Relaxed structures: P42/mnm TiO2(110) on R-3m NaHoS2(0001)

4 cells of TiO2(110) on 6 of NaHoS2(0001), with [1-10] along [1-100]; the film is strained by +5.0% and −0.3% in the plane and +0.1% along its normal. The learned potential PET-MAD placed the film on the substrate, for up to three pairs of terminations. DFT then relaxed up to 6 Å on each side of the interface, with the rest of the substrate held and the rest of the film rigid, and the same atoms of each slab alone.

The interface (18 Ho, 18 Na, 96 O, 36 S and 48 Ti atoms), relaxed in r2SCAN+rVV10:
216
Lattice="-5.8987 -3.4056 0 5.8987 -10.2168 0 0 0 53.76" pbc="T T F"
Na 1.938 -10.233 7.242
Na -0.028 -6.828 7.242
Na -1.995 -3.422 7.242
S 1.955 -7.953 8.599
S -0.011 -4.547 8.599
S -1.977 -1.142 8.599
S 0.005 -11.347 8.656
S -1.961 -7.942 8.656
S -3.928 -4.536 8.656
Ho 3.949 -9.074 10.124
Ho 1.983 -5.668 10.124
Ho 0.017 -2.263 10.124
Ho -0.022 -9.094 10.183
Ho -1.988 -5.688 10.183
Ho -3.954 -2.283 10.183
S 1.986 -10.204 11.673
S 0.019 -6.798 11.673
S 3.911 -6.823 11.676
S -1.947 -3.392 11.673
S 1.945 -3.417 11.676
S -0.021 -0.011 11.676
Na 0 -11.352 13.454
Na -1.966 -7.946 13.454
Na 1.966 -7.946 13.454
Na -3.932 -4.541 13.454
Na 0 -4.541 13.454
Na -1.966 -1.135 13.454
S 0 -9.082 15.223
S 3.933 -9.082 15.223
S -1.966 -5.676 15.223
S 1.966 -5.676 15.223
S -3.932 -2.27 15.223
S 0 -2.27 15.223
Ho 1.966 -10.217 16.729
Ho 0 -6.811 16.729
Ho 3.932 -6.811 16.729
Ho -1.966 -3.406 16.729
Ho 1.966 -3.406 16.729
Ho 0 0 16.729
S 0 -11.352 18.235
S -1.966 -7.946 18.235
S 1.966 -7.946 18.235
S -3.932 -4.541 18.235
S 0 -4.541 18.235
S -1.966 -1.135 18.235
Na 0 -9.082 20.004
Na 3.932 -9.082 20.004
Na -1.966 -5.676 20.004
Na 1.966 -5.676 20.004
Na -3.932 -2.27 20.004
Na 0 -2.27 20.004
S 0.028 -13.603 21.759
S -1.935 -10.198 21.77
S 1.958 -10.219 21.766
S -3.902 -6.796 21.759
S -0.007 -6.816 21.766
S -1.973 -3.409 21.754
Ho -0.002 -11.357 23.312
Ho -1.972 -7.944 23.312
Ho 1.998 -7.927 23.268
Ho -3.936 -4.542 23.303
Ho 0.027 -4.519 23.258
Ho -1.934 -1.122 23.258
S 3.95 -9.081 24.716
S 1.975 -5.66 24.716
S 0.016 -2.26 24.712
S 0.018 -9.071 24.816
S -1.964 -5.647 24.811
S -3.908 -2.281 24.811
Na 2.046 -10.234 26.229
Na 0.023 -6.734 26.227
Na -1.84 -3.329 26.329
O 2.907 -9.097 27.949
O 1.429 -6.537 27.949
O -0.065 -3.984 27.928
O -1.528 -1.45 27.928
O -2.688 -3.809 28.839
O 1.73 -11.449 28.875
O 0.275 -8.909 28.935
O -1.197 -6.379 28.877
O -0.408 -12.721 29.018
Ti 3.82 -10.293 29.016
O -1.893 -10.161 29.023
Ti 2.298 -7.743 29.017
O -3.367 -7.596 29.018
Ti 0.849 -5.15 29.015
O -4.829 -5.044 29.019
Ti -0.582 -2.594 29.035
Ti -2.913 -5.656 29.241
Ti -4.4 -3.082 29.241
Ti -0.01 -10.764 29.275
Ti -1.475 -8.23 29.276
O 2.943 -9.08 30.428
O 1.461 -6.513 30.428
O -0.012 -3.962 30.421
O -1.484 -1.413 30.421
O 0.061 -10.738 31.08
O -1.417 -8.18 31.081
O -2.864 -5.613 31.057
O -4.338 -3.059 31.057
O 4.855 -9.676 32.342
Ti 3.107 -8.977 32.297
O 3.376 -7.119 32.342
Ti 1.632 -6.423 32.296
O 1.901 -4.559 32.342
Ti 0.16 -3.868 32.31
O 0.43 -2.008 32.339
Ti -1.315 -1.313 32.31
Ti 0.996 -11.906 32.431
O 2.562 -10.998 32.392
Ti -0.484 -9.348 32.44
O 1.083 -8.442 32.388
Ti -1.96 -6.786 32.431
O -0.391 -5.884 32.392
Ti -3.43 -4.237 32.42
O -1.863 -3.332 32.392
O 0.04 -10.748 33.605
O -1.435 -8.194 33.605
O -2.91 -5.639 33.605
O -4.384 -3.085 33.605
O 2.989 -9.045 34.339
O 1.515 -6.49 34.339
O 0.04 -3.936 34.339
O -1.435 -1.382 34.339
O -0.361 -12.676 35.596
O 1.916 -11.371 35.596
Ti 0.04 -10.747 35.597
Ti 3.729 -10.321 35.597
O -1.836 -10.121 35.596
O 0.441 -8.817 35.596
Ti -1.434 -8.193 35.597
Ti 2.254 -7.767 35.597
O -3.311 -7.567 35.596
O -1.033 -6.263 35.596
Ti -2.909 -5.639 35.597
Ti 0.779 -5.213 35.597
O -4.785 -5.013 35.596
O -2.508 -3.709 35.596
Ti -4.384 -3.085 35.597
Ti -0.695 -2.659 35.597
O 2.989 -9.045 36.854
O 1.514 -6.491 36.854
O 0.04 -3.937 36.854
O -1.435 -1.382 36.854
O 0.04 -10.747 37.588
O -1.435 -8.193 37.588
O -2.909 -5.639 37.588
O -4.384 -3.085 37.588
Ti 0.779 -12.024 38.846
O 2.588 -10.973 38.845
O 4.866 -9.669 38.844
Ti -0.695 -9.47 38.846
Ti 2.99 -9.044 38.846
O 1.113 -8.419 38.845
O 3.391 -7.114 38.844
Ti -2.17 -6.916 38.846
Ti 1.515 -6.49 38.846
O -0.361 -5.864 38.845
O 1.916 -4.56 38.844
Ti -3.645 -4.362 38.846
Ti 0.04 -3.936 38.846
O -1.836 -3.31 38.845
O 0.441 -2.006 38.844
Ti -1.434 -1.382 38.846
O 0.04 -10.748 40.103
O -1.435 -8.194 40.103
O -2.91 -5.639 40.103
O -4.384 -3.085 40.103
O 2.989 -9.045 40.836
O 1.515 -6.49 40.836
O 0.04 -3.936 40.836
O -1.435 -1.382 40.836
Ti 3.952 -10.191 42.002
Ti 2.477 -7.636 42.002
Ti 1.002 -5.082 42.002
Ti -0.472 -2.528 42.002
O -0.391 -12.702 42.065
O 1.907 -11.37 42.1
O -1.866 -10.148 42.065
O 0.433 -8.815 42.1
O -3.341 -7.594 42.065
O -1.042 -6.261 42.1
O -4.815 -5.039 42.065
O -2.517 -3.707 42.1
Ti 0.168 -10.665 42.181
Ti -1.307 -8.111 42.181
Ti -2.782 -5.556 42.181
Ti -4.256 -3.002 42.181
O 3.01 -9.033 43.338
O 1.535 -6.479 43.338
O 0.06 -3.925 43.338
O -1.414 -1.371 43.338
O 0.01 -10.765 44.037
O -1.465 -8.211 44.037
O -2.94 -5.657 44.037
O -4.415 -3.103 44.037
Ti 2.981 -9.05 45.153
Ti 1.506 -6.496 45.153
Ti 0.031 -3.942 45.153
Ti -1.444 -1.388 45.153
O 2.604 -10.977 45.435
O 1.13 -8.423 45.435
O -0.345 -5.869 45.435
O -1.82 -3.314 45.435
Ti 0.796 -12.023 45.486
O 4.782 -9.716 45.466
Ti -0.678 -9.469 45.486
O 3.307 -7.162 45.466
Ti -2.153 -6.915 45.486
O 1.833 -4.608 45.466
Ti -3.628 -4.36 45.486
O 0.358 -2.054 45.466
O 0.026 -10.76 46.55
O -1.449 -8.206 46.55
O -2.923 -5.652 46.55
O -4.398 -3.098 46.55

The strained slab of P42/mnm TiO2(110) alone (96 O and 48 Ti atoms), relaxed in r2SCAN+rVV10:
144
Lattice="-5.8987 -3.4056 0 5.8987 -10.2168 0 0 0 32" pbc="T T F"
O 3.039 -9.018 6.684
O 1.545 -6.476 6.676
O 0.051 -3.932 6.68
O -1.403 -1.365 6.677
O -0.278 -12.643 7.749
Ti 3.921 -10.216 7.739
Ti 2.425 -7.665 7.737
O -3.204 -7.518 7.743
Ti 0.667 -5.284 7.738
O -4.685 -4.958 7.745
Ti -0.793 -2.712 7.735
O 1.88 -11.395 7.771
O -1.76 -10.079 7.75
O 0.402 -8.832 7.772
O -1.041 -6.271 7.772
O -2.52 -3.708 7.774
Ti 0.176 -10.669 8.058
Ti -1.408 -8.179 8.061
Ti -2.98 -5.68 8.05
Ti -4.339 -3.064 8.062
O 3.05 -9.012 9.187
O 1.55 -6.471 9.184
O 0.056 -3.929 9.185
O -1.397 -1.36 9.184
O 0.057 -10.738 9.877
O -1.44 -8.195 9.875
O -2.935 -5.654 9.874
O -4.383 -3.087 9.876
Ti 2.879 -9.108 11.038
Ti 1.399 -6.557 11.041
Ti -0.079 -4.005 11.039
Ti -1.55 -1.448 11.041
O 2.614 -10.963 11.123
O 1.14 -8.411 11.123
O -0.34 -5.862 11.124
O -1.816 -3.303 11.123
Ti 0.576 -12.14 11.213
Ti -0.898 -9.588 11.214
O 4.916 -9.637 11.156
O 3.44 -7.082 11.155
Ti -2.383 -7.037 11.213
Ti -3.856 -4.484 11.214
O 1.957 -4.533 11.159
O 0.483 -1.979 11.158
O 0.052 -10.74 12.383
O -1.422 -8.186 12.383
O -2.897 -5.631 12.383
O -4.372 -3.077 12.383
O 3.002 -9.037 13.117
O 1.527 -6.482 13.117
O 0.053 -3.928 13.117
O -1.422 -1.374 13.117
O -0.348 -12.668 14.374
O 1.929 -11.364 14.373
Ti 0.053 -10.739 14.374
Ti 3.741 -10.313 14.375
O -1.823 -10.114 14.374
O 0.454 -8.809 14.373
Ti -1.421 -8.185 14.374
Ti 2.267 -7.759 14.375
O -3.298 -7.559 14.374
O -1.021 -6.255 14.373
Ti -2.896 -5.631 14.374
Ti 0.792 -5.205 14.375
O -4.773 -5.005 14.374
O -2.495 -3.701 14.373
Ti -4.371 -3.077 14.374
Ti -0.683 -2.651 14.375
O 3.002 -9.037 15.632
O 1.527 -6.483 15.632
O 0.052 -3.929 15.632
O -1.422 -1.374 15.632
O 0.053 -10.739 16.365
O -1.422 -8.185 16.365
O -2.897 -5.631 16.365
O -4.371 -3.077 16.365
Ti 0.792 -12.016 17.623
O 2.601 -10.965 17.623
O 4.878 -9.661 17.622
Ti -0.683 -9.462 17.623
Ti 3.003 -9.037 17.623
O 1.126 -8.411 17.623
O 3.404 -7.106 17.622
Ti -2.157 -6.908 17.623
Ti 1.528 -6.482 17.623
O -0.349 -5.856 17.623
O 1.929 -4.552 17.622
Ti -3.632 -4.354 17.623
Ti 0.053 -3.928 17.623
O -1.823 -3.302 17.623
O 0.454 -1.998 17.622
Ti -1.421 -1.374 17.623
O 0.052 -10.74 18.881
O -1.422 -8.186 18.881
O -2.897 -5.631 18.881
O -4.372 -3.077 18.881
O 3.002 -9.037 19.614
O 1.527 -6.482 19.614
O 0.053 -3.928 19.614
O -1.422 -1.374 19.614
O -0.379 -12.694 20.843
Ti 3.964 -10.183 20.78
O -1.853 -10.14 20.843
O -3.328 -7.586 20.843
Ti 2.49 -7.629 20.78
Ti 1.015 -5.074 20.78
O -4.803 -5.032 20.843
Ti -0.46 -2.52 20.78
O 1.92 -11.362 20.878
O 0.446 -8.807 20.878
O -1.029 -6.253 20.878
O -2.504 -3.699 20.878
Ti 0.18 -10.657 20.959
Ti -1.294 -8.103 20.959
Ti -2.769 -5.548 20.959
Ti -4.244 -2.994 20.959
O 3.023 -9.025 22.116
O 1.548 -6.471 22.116
O 0.073 -3.917 22.116
O -1.401 -1.363 22.116
O 0.022 -10.757 22.815
O -1.452 -8.203 22.815
O -2.927 -5.649 22.815
O -4.402 -3.095 22.815
Ti 2.993 -9.042 23.93
Ti 1.519 -6.488 23.93
Ti 0.044 -3.934 23.93
Ti -1.431 -1.38 23.93
O 2.617 -10.969 24.213
O 4.795 -9.709 24.244
O 1.143 -8.415 24.213
O 3.32 -7.154 24.244
O -0.332 -5.861 24.213
O 1.845 -4.6 24.244
O -1.807 -3.306 24.213
O 0.371 -2.046 24.244
Ti 0.809 -12.015 24.263
Ti -0.666 -9.461 24.263
Ti -2.14 -6.907 24.263
Ti -3.615 -4.352 24.263
O 0.039 -10.752 25.328
O -1.436 -8.198 25.328
O -2.911 -5.644 25.328
O -4.385 -3.09 25.328
